Relaxed surfaces of NbGaGe (Fdd2)

Miller indices refer to the conventional cell with roughly a = 5.1 Å, b = 9.0 Å, c = 8.7 Å. A slab's termination, or an adsorbate's site, needn't be the most stable one. Unless it was free, the lattice is the bulk crystal's, which may come from another functional.

A (110) slab with H added as an adsorbate (8 Ga, 8 Ge, 1 H and 8 Nb atoms), relaxed in r2SCAN with the first 12 atoms held:
25
Lattice="5.1252 0 0 0 8.6244 0 0 0 21.4083" pbc="T T F"
Ga 2.591 0.619 6.07
Ga 4.581 2.582 6.094
Ge 2.108 3.852 6.188
Ge 5.072 5.918 6.167
Nb 2.538 6.513 6.311
Nb 0.032 8.559 6.323
Nb 1.252 2.161 8.169
Nb 3.86 4.313 8.209
Ge 3.801 1.381 8.363
Ga 1.27 5.103 8.412
Ge 1.393 7.908 8.448
Ga 3.961 7.203 8.462
Ga 2.555 2.876 10.448
Ge 5.11 3.597 10.442
Ga 0.053 0.786 10.497
Ge 2.632 5.727 10.518
Nb 0.07 6.497 10.739
Nb 2.595 8.571 10.682
Ge 1.527 1.491 12.631
Nb 1.277 4.129 12.636
Nb 4.033 2.319 12.676
Ga 3.811 5.052 12.755
Ge 4.322 8.198 12.755
Ga 1.794 6.87 12.864
H 5.04 3.534 13.858

A (110) slab with H added as an adsorbate (8 Ga, 8 Ge, 1 H and 8 Nb atoms), relaxed in r2SCAN with the first 12 atoms held:
25
Lattice="5.1252 0 0 0 8.6244 0 0 0 21.4083" pbc="T T F"
Ga 2.591 0.619 6.07
Ga 4.581 2.582 6.094
Ge 2.108 3.852 6.188
Ge 5.072 5.918 6.167
Nb 2.538 6.513 6.311
Nb 0.032 8.559 6.323
Nb 1.252 2.161 8.169
Nb 3.86 4.313 8.209
Ge 3.801 1.381 8.363
Ga 1.27 5.103 8.412
Ge 1.393 7.908 8.448
Ga 3.961 7.203 8.462
Ga 2.521 2.869 10.433
Ga 0.066 0.791 10.484
Ge 5.085 3.597 10.472
Ge 2.667 5.688 10.526
Nb 0.085 6.469 10.733
Nb 2.61 8.621 10.703
Nb 3.902 2.159 12.59
Nb 1.284 4.257 12.641
Ge 1.364 1.602 12.714
Ge 4.395 8.13 12.701
Ga 1.904 6.883 12.796
Ga 3.871 4.902 12.906
H 0.238 5.109 13.945

A (110) slab with N added as an adsorbate (8 Ga, 8 Ge, 1 N and 8 Nb atoms), relaxed in r2SCAN with the first 12 atoms held:
25
Lattice="5.1252 0 0 0 8.6244 0 0 0 21.4083" pbc="T T F"
Ga 2.591 0.619 6.07
Ga 4.581 2.582 6.094
Ge 2.108 3.852 6.188
Ge 5.072 5.918 6.167
Nb 2.538 6.513 6.311
Nb 0.032 8.559 6.323
Nb 1.252 2.161 8.169
Nb 3.86 4.313 8.209
Ge 3.801 1.381 8.363
Ga 1.27 5.103 8.412
Ge 1.393 7.908 8.448
Ga 3.961 7.203 8.462
Ge 5.083 3.582 10.439
Ga 0.077 0.761 10.54
Ga 2.537 2.877 10.475
Ge 2.654 5.741 10.471
Nb 2.628 8.616 10.65
Nb 0.08 6.453 10.769
Ge 1.521 1.543 12.624
Nb 1.141 4.291 12.629
Nb 4.018 2.29 12.729
Ga 1.749 7.046 12.807
Ge 4.21 8.128 12.835
Ga 3.683 5.228 12.889
N 4.756 3.832 13.757

A (110) slab with N added as an adsorbate (8 Ga, 8 Ge, 1 N and 8 Nb atoms), relaxed in r2SCAN with the first 12 atoms held:
25
Lattice="5.1252 0 0 0 8.6244 0 0 0 21.4083" pbc="T T F"
Ga 2.591 0.619 6.07
Ga 4.581 2.582 6.094
Ge 2.108 3.852 6.188
Ge 5.072 5.918 6.167
Nb 2.538 6.513 6.311
Nb 0.032 8.559 6.323
Nb 1.252 2.161 8.169
Nb 3.86 4.313 8.209
Ge 3.801 1.381 8.363
Ga 1.27 5.103 8.412
Ge 1.393 7.908 8.448
Ga 3.961 7.203 8.462
Ga 2.53 2.901 10.441
Ga 0.024 0.76 10.469
Ge 5.09 3.636 10.526
Ge 2.667 5.68 10.569
Nb 2.572 0.007 10.653
Nb 0.084 6.501 10.74
Ge 1.281 1.525 12.59
Nb 3.856 2.269 12.687
Nb 1.519 4.296 12.674
Ga 1.826 7.008 12.796
Ge 4.167 8.177 12.776
Ga 4.109 5.282 12.986
N 3.117 3.775 13.709

A (110) slab (8 Ga, 8 Ge and 8 Nb atoms), relaxed in r2SCAN with the first 12 atoms held:
24
Lattice="5.1252 0 0 0 8.6244 0 0 0 21.4083" pbc="T T F"
Ga 2.591 0.619 6.07
Ga 4.581 2.582 6.094
Ge 2.108 3.852 6.188
Ge 5.072 5.918 6.167
Nb 2.538 6.513 6.311
Nb 0.032 8.559 6.323
Nb 1.252 2.161 8.169
Nb 3.86 4.313 8.209
Ge 3.801 1.381 8.363
Ga 1.27 5.103 8.412
Ge 1.393 7.908 8.448
Ga 3.961 7.203 8.462
Ga 2.495 2.888 10.449
Ga 0.06 0.788 10.5
Ge 5.063 3.598 10.46
Ge 2.657 5.697 10.548
Nb 2.595 0.002 10.7
Nb 0.081 6.472 10.743
Nb 3.917 2.205 12.6
Nb 1.296 4.245 12.584
Ge 1.384 1.599 12.741
Ge 4.342 8.164 12.728
Ga 3.865 4.937 12.844
Ga 1.87 6.892 12.821
